Relaxed structures from a DFT study of Hf on Mo's site at the 1/2⟨111⟩ screw dislocation in Mo (Im-3m)

They can include metastable forms and reference structures, such as a clean host or a free molecule. Learned potentials proposed many of the starting structures, and made any amorphous part.

The defect in the dipole's cell (HfMo692), relaxed in PBEsol with the first 510 atoms held:
693
Lattice="26.8772 -24.396 1.3538 26.8772 24.396 -1.3538 0 0 8.1315" pbc="T T T"
Mo 27.551 21.079 -1.038
Mo 14.741 12.197 -0.55
Mo 18.612 9.994 -0.378
Mo 18.611 14.401 -0.379
Mo 18.619 5.584 -0.28
Mo 22.465 7.778 -0.258
Mo 26.304 9.98 -0.275
Mo 22.466 12.197 -0.3
Mo 26.304 14.414 -0.275
Mo 22.464 16.616 -0.258
Mo 30.125 16.645 -0.294
Mo 30.104 3.303 -0.164
Mo 26.291 5.543 -0.197
Mo 26.291 18.851 -0.195
Mo 30.104 21.093 -0.162
Mo 18.591 1.157 -0.052
Mo 9.552 3.385 -0.087
Mo 22.445 3.35 -0.132
Mo 26.25 1.105 -0.048
Mo 26.25 23.29 -0.046
Mo 9.573 7.785 0.066
Mo 33.864 -3.379 0.217
Mo 18.54 -3.298 0.217
Mo 37.721 -1.165 0.218
Mo 14.756 -1.093 0.219
Mo 46.767 -3.369 0.291
Mo 13.46 5.582 0.335
Mo 13.452 9.99 0.295
Mo 42.921 -1.168 0.367
Mo 4.481 -1.073 0.375
Mo 50.574 -1.123 0.409
Mo 46.715 1.072 0.525
Mo 8.275 1.167 0.533
Mo 17.328 7.789 0.514
Mo 17.321 12.197 0.467
Mo 37.745 -9.991 0.606
Mo 37.737 -5.582 0.565
Mo 4.43 3.369 0.609
Mo 21.183 9.991 0.593
Mo 25.027 12.197 0.622
Mo 21.183 14.403 0.593
Mo 28.854 14.42 0.602
Mo 13.476 1.164 0.683
Mo 17.332 3.379 0.684
Mo 28.844 5.531 0.683
Mo 21.181 5.573 0.682
Mo 25.023 7.767 0.661
Mo 25.022 16.627 0.661
Mo 21.18 18.821 0.681
Mo 28.843 18.864 0.685
Mo 41.624 -7.786 0.834
Mo 10.882 -3.336 0.824
Mo 28.804 1.088 0.845
Mo 24.998 3.333 0.777
Mo 8.274 5.585 0.841
Mo 24.997 21.062 0.779
Mo 24.946 -1.106 0.948
Mo 21.143 1.14 0.86
Mo 28.752 -3.35 1.032
Mo 41.644 -3.385 0.987
Mo 32.605 -1.158 0.952
Mo 17.288 -1.068 1.019
Mo 24.905 -18.852 1.096
Mo 45.495 -5.585 1.072
Mo 24.905 -5.544 1.097
Mo 21.092 -3.304 1.065
Mo 12.16 3.405 1.129
Mo 12.16 7.783 1.13
Mo 32.578 -18.811 1.182
Mo 28.732 -16.617 1.158
Mo 24.893 -14.415 1.175
Mo 28.731 -12.198 1.2
Mo 24.893 -9.98 1.175
Mo 21.071 -7.75 1.196
Mo 28.732 -7.779 1.159
Mo 32.578 -5.584 1.18
Mo 49.321 -3.351 1.222
Mo 7.031 -1.067 1.238
Mo 32.585 -14.402 1.279
Mo 32.585 -9.994 1.279
Mo 36.428 -3.385 1.264
Mo 45.468 -1.158 1.301
Mo 16.033 9.992 1.327
Mo 16.033 14.403 1.326
Mo 36.455 -12.198 1.45
Mo 36.449 -7.785 1.418
Mo 13.438 -3.337 1.432
Mo 3.176 1.141 1.397
Mo 49.269 1.088 1.41
Mo 16.046 5.584 1.418
Mo 19.9 7.787 1.502
Mo 23.747 9.985 1.53
Mo 19.897 12.197 1.456
Mo 27.58 12.197 1.513
Mo 23.747 14.409 1.53
Mo 19.899 16.607 1.502
Mo 31.394 18.871 1.538
Mo 40.328 -9.991 1.648
Mo 10.846 1.166 1.581
Mo 6.988 3.379 1.576
Mo 19.891 3.368 1.649
Mo 23.737 5.558 1.61
Mo 27.576 7.757 1.552
Mo 27.576 16.637 1.553
Mo 23.736 18.836 1.611
Mo 40.336 -5.583 1.687
Mo 31.358 1.073 1.729
Mo 16.045 1.166 1.726
Mo 27.551 3.316 1.671
Mo 27.551 21.079 1.672
Mo 27.5 -23.273 1.845
Mo 27.5 -1.123 1.845
Mo 23.697 1.122 1.766
Mo 23.645 -21.079 1.938
Mo 44.204 -7.79 1.866
Mo 23.645 -3.317 1.94
Mo 35.151 -1.167 1.885
Mo 19.838 -1.074 1.882
Mo 10.861 5.582 1.923
Mo 27.46 -18.837 2
Mo 27.46 -5.559 2.001
Mo 31.305 -3.369 1.962
Mo 44.208 -3.379 2.035
Mo 5.78 -3.297 2.04
Mo 40.35 -1.167 2.029
Mo 9.564 -1.092 2.039
Mo 23.621 -16.638 2.058
Mo 31.297 -16.608 2.109
Mo 27.449 -14.409 2.081
Mo 23.616 -12.198 2.098
Mo 27.449 -9.986 2.081
Mo 23.62 -7.758 2.059
Mo 31.297 -7.788 2.109
Mo 19.802 -5.525 2.075
Mo 15.989 -3.308 2.129
Mo 31.3 -12.198 2.155
Mo 35.15 -5.585 2.193
Mo 1.927 -1.089 2.201
Mo 48.02 -1.142 2.214
Mo 14.747 7.785 2.193
Mo 14.741 12.197 2.161
Mo 35.164 -14.403 2.285
Mo 35.163 -9.993 2.284
Mo 51.823 1.105 2.303
Mo 5.729 1.157 2.31
Mo 14.768 3.384 2.347
Mo 18.612 9.994 2.332
Mo 18.611 14.401 2.332
Mo 47.969 3.303 2.419
Mo 18.619 5.584 2.431
Mo 26.304 9.98 2.436
Mo 22.466 12.197 2.411
Mo 26.304 14.414 2.436
Mo 30.125 16.645 2.417
Mo 39.037 -12.198 2.483
Mo 39.036 -7.784 2.481
Mo 39.037 -3.406 2.482
Mo 12.159 -1.109 2.486
Mo 30.104 3.303 2.546
Mo 26.291 5.543 2.514
Mo 22.465 7.778 2.452
Mo 22.464 16.616 2.452
Mo 26.291 18.851 2.515
Mo 30.104 21.093 2.549
Mo 9.552 3.385 2.624
Mo 22.445 3.35 2.579
Mo 26.25 1.105 2.663
Mo 18.591 1.157 2.659
Mo 26.25 23.29 2.665
Mo 26.199 -21.062 2.832
Mo 42.922 -5.586 2.769
Mo 8.331 -3.307 2.838
Mo 26.198 -3.333 2.834
Mo 22.392 -1.089 2.766
Mo 30.053 -1.141 2.751
Mo 9.573 7.785 2.777
Mo 22.353 -18.865 2.926
Mo 30.016 -18.822 2.929
Mo 26.174 -16.628 2.949
Mo 26.174 -7.768 2.95
Mo 30.016 -5.574 2.929
Mo 22.352 -5.531 2.928
Mo 33.864 -3.379 2.928
Mo 18.54 -3.298 2.928
Mo 37.721 -1.165 2.929
Mo 14.756 -1.093 2.93
Mo 30.013 -14.404 3.018
Mo 26.17 -12.198 2.989
Mo 22.342 -9.975 3.01
Mo 30.013 -9.992 3.018
Mo 46.767 -3.369 3.001
Mo 13.46 5.582 3.046
Mo 13.452 9.99 3.005
Mo 33.869 -16.606 3.099
Mo 33.875 -12.198 3.144
Mo 33.869 -7.79 3.097
Mo 42.921 -1.168 3.078
Mo 4.481 -1.073 3.086
Mo 50.574 -1.123 3.12
Mo 46.715 1.072 3.236
Mo 8.275 1.167 3.243
Mo 17.328 7.789 3.224
Mo 17.321 12.197 3.178
Mo 37.745 -14.406 3.317
Mo 37.745 -9.991 3.316
Mo 37.737 -5.582 3.276
Mo 4.43 3.369 3.32
Mo 21.183 9.991 3.303
Mo 25.027 12.197 3.332
Mo 21.183 14.403 3.303
Mo 28.854 14.42 3.313
Mo 13.476 1.164 3.394
Mo 17.332 3.379 3.394
Mo 28.844 5.531 3.393
Mo 21.181 5.573 3.393
Mo 25.023 7.767 3.371
Mo 25.022 16.627 3.372
Mo 21.18 18.821 3.392
Mo 28.844 18.864 3.396
Mo 41.624 -7.786 3.545
Mo 10.882 -3.336 3.535
Mo 24.998 3.333 3.488
Mo 24.997 21.062 3.489
Mo 21.143 1.14 3.571
Mo 28.804 1.088 3.556
Mo 8.274 5.585 3.552
Mo 28.753 -21.045 3.743
Mo 28.752 -3.35 3.743
Mo 41.644 -3.385 3.697
Mo 32.605 -1.158 3.663
Mo 17.288 -1.068 3.73
Mo 24.946 -1.106 3.658
Mo 24.905 -18.852 3.806
Mo 45.495 -5.585 3.782
Mo 24.905 -5.544 3.808
Mo 21.092 -3.304 3.775
Mo 12.16 3.405 3.839
Mo 12.16 7.783 3.84
Mo 32.578 -18.811 3.893
Mo 28.732 -16.617 3.869
Mo 24.893 -14.415 3.885
Mo 28.731 -12.198 3.911
Mo 24.893 -9.98 3.886
Mo 21.071 -7.75 3.906
Mo 28.732 -7.779 3.869
Mo 32.578 -5.584 3.891
Mo 49.321 -3.351 3.932
Mo 7.031 -1.067 3.949
Mo 32.585 -14.402 3.989
Mo 32.585 -9.994 3.989
Mo 36.429 -3.385 3.975
Mo 45.468 -1.158 4.011
Mo 16.033 9.992 4.037
Mo 16.033 14.403 4.036
Mo 36.449 -7.785 4.129
Mo 13.438 -3.337 4.143
Mo 3.176 1.141 4.108
Mo 49.269 1.088 4.12
Mo 16.046 5.584 4.129
Mo 36.455 -12.198 4.161
Mo 19.9 7.787 4.213
Mo 23.747 9.985 4.24
Mo 19.897 12.197 4.166
Mo 27.58 12.197 4.223
Mo 23.747 14.409 4.24
Mo 19.899 16.607 4.212
Mo 31.394 18.871 4.248
Mo 10.846 1.166 4.292
Mo 6.988 3.379 4.286
Mo 23.737 5.558 4.321
Mo 27.576 7.757 4.262
Mo 27.576 16.637 4.264
Mo 23.736 18.836 4.321
Mo 40.328 -9.991 4.359
Mo 40.336 -5.583 4.398
Mo 31.358 1.073 4.439
Mo 16.045 1.166 4.437
Mo 27.551 3.316 4.381
Mo 19.891 3.368 4.359
Mo 27.551 21.079 4.383
Mo 23.697 1.122 4.476
Mo 27.5 -23.273 4.556
Mo 23.645 -21.079 4.649
Mo 44.204 -7.79 4.576
Mo 35.151 -1.167 4.596
Mo 19.838 -1.074 4.593
Mo 27.5 -1.123 4.556
Mo 10.861 5.582 4.634
Mo 27.46 -18.837 4.71
Mo 27.46 -5.559 4.711
Mo 31.305 -3.369 4.673
Mo 44.209 -3.379 4.746
Mo 23.645 -3.317 4.651
Mo 40.351 -1.167 4.739
Mo 9.564 -1.092 4.749
Mo 23.621 -16.638 4.768
Mo 31.297 -16.608 4.82
Mo 27.449 -14.409 4.792
Mo 23.616 -12.198 4.809
Mo 27.449 -9.986 4.792
Mo 23.62 -7.758 4.77
Mo 31.297 -7.788 4.819
Mo 19.802 -5.525 4.785
Mo 5.78 -3.298 4.751
Mo 15.989 -3.308 4.839
Mo 31.3 -12.198 4.865
Mo 35.15 -5.585 4.903
Mo 1.927 -1.089 4.911
Mo 48.02 -1.142 4.924
Mo 14.747 7.785 4.903
Mo 14.741 12.197 4.871
Mo 35.164 -14.403 4.996
Mo 35.163 -9.993 4.995
Mo 51.823 1.105 5.013
Mo 5.729 1.157 5.021
Mo 18.612 9.994 5.043
Mo 18.611 14.401 5.042
Mo 47.969 3.303 5.129
Mo 14.768 3.384 5.058
Mo 18.619 5.584 5.141
Mo 26.304 9.98 5.146
Mo 22.466 12.197 5.121
Mo 26.304 14.414 5.146
Mo 30.125 16.645 5.127
Mo 39.037 -12.198 5.193
Mo 39.036 -7.784 5.192
Mo 39.037 -3.406 5.193
Mo 12.159 -1.109 5.196
Mo 26.291 5.543 5.224
Mo 22.465 7.778 5.163
Mo 22.464 16.616 5.163
Mo 26.291 18.851 5.226
Mo 30.104 3.303 5.257
Mo 9.552 3.385 5.334
Mo 22.445 3.35 5.289
Mo 30.104 21.093 5.259
Mo 26.25 1.105 5.373
Mo 18.591 1.157 5.369
Mo 26.25 23.29 5.375
Mo 26.199 -21.062 5.543
Mo 42.922 -5.586 5.48
Mo 8.331 -3.307 5.549
Mo 26.198 -3.333 5.544
Mo 22.392 -1.089 5.476
Mo 30.053 -1.141 5.462
Mo 9.573 7.785 5.487
Mo 22.353 -18.865 5.636
Mo 30.016 -18.822 5.64
Mo 30.016 -5.574 5.639
Mo 22.352 -5.531 5.639
Mo 33.864 -3.379 5.638
Mo 18.54 -3.298 5.638
Mo 37.721 -1.164 5.639
Mo 14.756 -1.093 5.64
Mo 26.174 -16.628 5.66
Mo 30.013 -14.404 5.729
Mo 26.17 -12.198 5.7
Mo 22.342 -9.975 5.72
Mo 30.013 -9.992 5.729
Mo 26.174 -7.768 5.661
Mo 46.767 -3.369 5.712
Mo 13.452 9.99 5.716
Mo 33.869 -16.606 5.809
Mo 33.869 -7.79 5.808
Mo 42.921 -1.168 5.788
Mo 4.481 -1.073 5.796
Mo 50.574 -1.123 5.83
Mo 13.46 5.582 5.756
Mo 33.875 -12.198 5.854
Mo 46.715 1.072 5.946
Mo 17.328 7.789 5.935
Mo 17.321 12.197 5.888
Mo 37.745 -14.406 6.027
Mo 37.745 -9.991 6.027
Mo 37.737 -5.582 5.986
Mo 8.275 1.167 5.954
Mo 4.43 3.369 6.03
Mo 21.183 9.991 6.014
Mo 25.027 12.197 6.043
Mo 21.183 14.403 6.014
Mo 28.854 14.42 6.024
Mo 13.476 1.164 6.105
Mo 17.332 3.379 6.105
Mo 28.844 5.531 6.104
Mo 21.181 5.573 6.103
Mo 25.023 7.767 6.082
Mo 25.022 16.627 6.083
Mo 21.18 18.821 6.103
Mo 28.844 18.864 6.107
Mo 10.882 -3.336 6.245
Mo 24.998 3.333 6.198
Mo 24.997 21.062 6.2
Mo 41.624 -7.786 6.255
Mo 21.143 1.14 6.281
Mo 28.804 1.088 6.266
Mo 8.274 5.585 6.262
Mo 41.644 -3.385 6.408
Mo 32.605 -1.158 6.374
Mo 17.288 -1.068 6.44
Mo 24.946 -1.106 6.369
Mo 28.753 -21.045 6.454
Mo 24.905 -18.852 6.517
Mo 45.495 -5.585 6.493
Mo 24.905 -5.544 6.518
Mo 28.752 -3.35 6.453
Mo 21.092 -3.304 6.486
Mo 32.578 -18.811 6.603
Mo 28.732 -16.617 6.579
Mo 24.893 -14.415 6.596
Mo 28.731 -12.198 6.621
Mo 24.893 -9.98 6.596
Mo 21.071 -7.75 6.617
Mo 28.732 -7.779 6.58
Mo 32.578 -5.584 6.601
Mo 49.321 -3.351 6.643
Mo 12.16 3.405 6.55
Mo 12.16 7.783 6.551
Mo 32.585 -14.402 6.7
Mo 32.585 -9.994 6.7
Mo 36.428 -3.385 6.685
Mo 45.468 -1.158 6.722
Mo 7.031 -1.067 6.659
Mo 16.033 9.992 6.748
Mo 16.033 14.403 6.747
Mo 36.449 -7.785 6.839
Mo 3.176 1.141 6.819
Mo 49.269 1.088 6.83
Mo 16.046 5.584 6.839
Mo 36.455 -12.198 6.871
Mo 13.438 -3.337 6.854
Mo 19.9 7.787 6.924
Mo 19.897 12.197 6.877
Mo 27.58 12.197 6.934
Mo 19.899 16.607 6.923
Mo 10.846 1.166 7.003
Mo 6.988 3.379 6.997
Mo 23.737 5.558 7.032
Mo 27.576 7.757 6.973
Mo 23.747 9.985 6.951
Mo 23.747 14.409 6.951
Mo 27.576 16.637 6.974
Mo 23.736 18.836 7.032
Mo 31.394 18.871 6.959
Mo 40.328 -9.991 7.069
Mo 40.336 -5.583 7.108
Mo 31.358 1.073 7.149
Mo 16.045 1.166 7.148
Mo 27.551 3.316 7.092
Mo 19.891 3.368 7.07
Mo 23.697 1.122 7.187
Mo 27.5 -23.273 7.266
Mo 44.204 -7.79 7.287
Mo 35.152 -1.167 7.306
Mo 19.838 -1.074 7.304
Mo 27.5 -1.123 7.266
Mo 10.861 5.582 7.345
Mo 23.645 -21.079 7.359
Mo 27.46 -18.837 7.421
Mo 27.46 -5.559 7.421
Mo 31.305 -3.369 7.383
Mo 23.645 -3.317 7.361
Mo 40.351 -1.167 7.449
Mo 23.621 -16.638 7.479
Mo 31.297 -16.608 7.53
Mo 27.449 -14.409 7.502
Mo 23.616 -12.198 7.519
Mo 27.449 -9.986 7.502
Mo 23.62 -7.758 7.48
Mo 31.297 -7.788 7.529
Mo 19.802 -5.525 7.496
Mo 44.209 -3.379 7.457
Mo 5.78 -3.297 7.462
Mo 15.989 -3.308 7.55
Mo 9.564 -1.092 7.46
Mo 31.3 -12.198 7.575
Mo 35.15 -5.585 7.614
Mo 1.927 -1.089 7.622
Mo 48.02 -1.142 7.634
Mo 14.747 7.785 7.614
Mo 35.164 -14.403 7.705
Mo 35.163 -9.993 7.705
Mo 51.823 1.105 7.724
Mo 5.729 1.157 7.732
Mo 47.969 3.303 7.84
Mo 14.768 3.384 7.769
Mo 39.037 -12.198 7.903
Mo 39.036 -7.784 7.902
Mo 39.037 -3.406 7.904
Mo 12.159 -1.109 7.907
Mo 42.922 -5.586 8.191
Mo 22.392 -1.089 8.187
Mo 30.053 -1.141 8.172
Mo 26.199 -21.062 8.253
Mo 22.353 -18.865 8.346
Mo 30.016 -5.574 8.349
Mo 22.352 -5.531 8.349
Mo 8.33 -3.307 8.26
Mo 26.198 -3.333 8.254
Mo 30.016 -18.822 8.35
Mo 26.174 -16.628 8.37
Mo 30.013 -14.404 8.439
Mo 26.17 -12.198 8.41
Mo 22.342 -9.975 8.43
Mo 30.013 -9.992 8.439
Mo 26.174 -7.768 8.371
Mo 33.869 -16.606 8.519
Mo 33.869 -7.79 8.518
Mo 33.875 -12.198 8.564
Mo 37.745 -14.406 8.737
Mo 28.753 -21.045 9.164
Mo 37.739 12.232 -0.597
Mo 33.934 9.976 -0.437
Mo 33.942 14.421 -0.443
Mo 30.123 7.75 -0.294
Mo 30.126 12.198 -0.336
Mo 44.134 5.523 -0.095
Mo 40.317 3.329 0.077
Mo 40.312 7.758 0.157
Mo 36.49 14.414 0.346
Mo 36.491 5.543 0.405
Mo 36.479 9.981 0.36
Mo 14.708 -5.543 0.492
Mo 32.667 7.748 0.54
Mo 32.667 12.198 0.497
Mo 32.67 16.647 0.539
Mo 14.712 -9.973 0.557
Mo 28.853 9.975 0.603
Mo 10.886 -7.767 0.749
Mo 36.44 1.089 0.683
Mo 32.655 3.296 0.683
Mo 46.681 5.524 0.719
Mo 42.869 3.302 0.774
Mo 42.861 7.748 0.923
Mo 7.065 -5.526 0.996
Mo 39.037 1.105 1.126
Mo 39.04 5.541 1.133
Mo 21.074 -16.647 1.193
Mo 21.071 -12.197 1.236
Mo 39.031 9.986 1.177
Mo 17.256 -14.42 1.34
Mo 17.256 -9.974 1.346
Mo 17.254 -5.527 1.259
Mo 35.205 7.755 1.343
Mo 35.205 12.2 1.31
Mo 35.214 16.643 1.336
Mo 31.395 9.973 1.45
Mo 13.436 -12.188 1.526
Mo 13.434 -7.766 1.508
Mo 35.205 3.301 1.483
Mo 31.393 5.523 1.537
Mo 31.399 14.423 1.45
Mo 41.635 1.087 1.57
Mo 45.42 3.294 1.57
Mo 9.613 -5.542 1.763
Mo 41.586 5.536 1.851
Mo 41.597 9.98 1.907
Mo 37.756 7.757 2.111
Mo 37.755 12.21 2.097
Mo 19.805 -14.423 2.162
Mo 19.798 -9.973 2.163
Mo 37.757 3.331 2.176
Mo 15.986 -12.19 2.311
Mo 15.982 -7.755 2.277
Mo 33.942 5.524 2.35
Mo 33.938 9.976 2.272
Mo 33.943 14.422 2.265
Mo 44.167 1.065 2.373
Mo 30.122 7.749 2.416
Mo 30.125 12.199 2.374
Mo 12.163 -9.975 2.487
Mo 12.16 -5.554 2.483
Mo 33.907 1.065 2.592
Mo 44.132 5.524 2.617
Mo 40.317 3.331 2.79
Mo 40.318 7.757 2.857
Mo 22.344 -14.42 3.007
Mo 18.529 -16.647 3.069
Mo 18.529 -12.198 3.113
Mo 18.527 -7.748 3.073
Mo 36.487 5.536 3.117
Mo 36.477 9.981 3.063
Mo 36.486 14.421 3.057
Mo 14.708 -5.541 3.202
Mo 32.668 12.197 3.209
Mo 14.71 -9.976 3.266
Mo 32.668 7.749 3.251
Mo 28.853 9.975 3.313
Mo 32.669 16.648 3.25
Mo 36.439 1.087 3.394
Mo 32.654 3.295 3.395
Mo 46.681 5.523 3.428
Mo 10.885 -7.766 3.457
Mo 42.869 3.301 3.483
Mo 42.868 7.754 3.626
Mo 7.066 -5.526 3.707
Mo 39.038 1.105 3.835
Mo 39.033 5.541 3.835
Mo 39.044 9.986 3.792
Mo 21.075 -16.647 3.904
Mo 21.072 -12.197 3.948
Mo 17.26 -14.42 4.05
Mo 17.254 -5.527 3.97
Mo 35.212 7.749 4.045
Mo 35.211 12.206 4.012
Mo 35.215 16.642 4.045
Mo 17.254 -9.974 4.058
Mo 13.441 -12.186 4.227
Mo 13.435 -7.767 4.22
Mo 35.205 3.302 4.192
Mo 31.393 5.524 4.247
Mo 31.392 9.973 4.159
Mo 31.399 14.423 4.16
Mo 41.634 1.088 4.282
Mo 45.418 3.295 4.281
Mo 9.613 -5.54 4.474
Mo 41.582 5.543 4.563
Mo 41.595 9.981 4.609
Mo 37.762 7.759 4.811
Mo 37.76 12.207 4.798
Mo 19.801 -14.423 4.871
Mo 19.798 -9.972 4.873
Mo 37.758 3.33 4.888
Mo 15.992 -12.196 5.013
Mo 15.983 -7.753 4.987
Mo 33.941 9.976 4.982
Mo 33.941 14.422 4.977
Mo 44.167 1.064 5.083
Mo 33.94 5.523 5.062
Mo 30.123 7.749 5.127
Mo 30.125 12.198 5.086
Mo 12.156 -9.974 5.189
Mo 12.161 -5.554 5.193
Mo 33.907 1.065 5.303
Mo 44.133 5.525 5.325
Mo 40.315 3.332 5.498
Mo 40.334 7.735 5.55
Mo 22.344 -14.42 5.718
Mo 18.53 -16.648 5.781
Mo 18.529 -12.197 5.825
Mo 18.526 -7.749 5.785
Mo 36.485 5.533 5.825
Mo 36.44 9.981 5.762
Mo 36.485 14.423 5.766
Mo 14.707 -5.543 5.914
Mo 32.669 12.198 5.918
Mo 14.707 -9.982 5.977
Mo 32.669 7.749 5.96
Mo 28.851 9.975 6.024
Mo 32.67 16.647 5.96
Mo 36.439 1.09 6.104
Mo 32.655 3.296 6.105
Mo 46.682 5.523 6.139
Mo 10.885 -7.765 6.17
Mo 42.867 3.305 6.194
Mo 42.867 7.752 6.34
Mo 7.066 -5.527 6.418
Mo 39.038 1.104 6.546
Mo 39.037 5.543 6.549
Mo 21.074 -16.646 6.614
Hf 39.037 9.983 6.55
Mo 21.071 -12.198 6.658
Mo 17.255 -5.525 6.681
Mo 35.206 12.203 6.727
Mo 17.264 -14.42 6.759
Mo 17.254 -9.975 6.767
Mo 35.207 7.752 6.759
Mo 35.217 16.639 6.757
Mo 13.458 -12.164 6.921
Mo 13.433 -7.768 6.928
Mo 35.207 3.306 6.904
Mo 31.397 9.973 6.87
Mo 31.399 14.423 6.871
Mo 41.635 1.089 6.992
Mo 45.418 3.295 6.991
Mo 31.392 5.523 6.958
Mo 9.613 -5.542 7.185
Mo 41.588 5.533 7.273
Mo 41.634 9.98 7.338
Mo 37.74 7.735 7.549
Mo 19.799 -14.423 7.582
Mo 19.798 -9.972 7.583
Mo 37.759 3.332 7.599
Mo 15.991 -12.193 7.728
Mo 15.98 -7.758 7.697
Mo 44.166 1.065 7.793
Mo 33.941 5.525 7.773
Mo 12.159 -9.977 7.904
Mo 12.16 -5.553 7.904
Mo 33.907 1.064 8.013
Mo 22.346 -14.42 8.429
Mo 18.528 -16.647 8.492
Mo 18.528 -12.198 8.536
Mo 18.526 -7.749 8.494
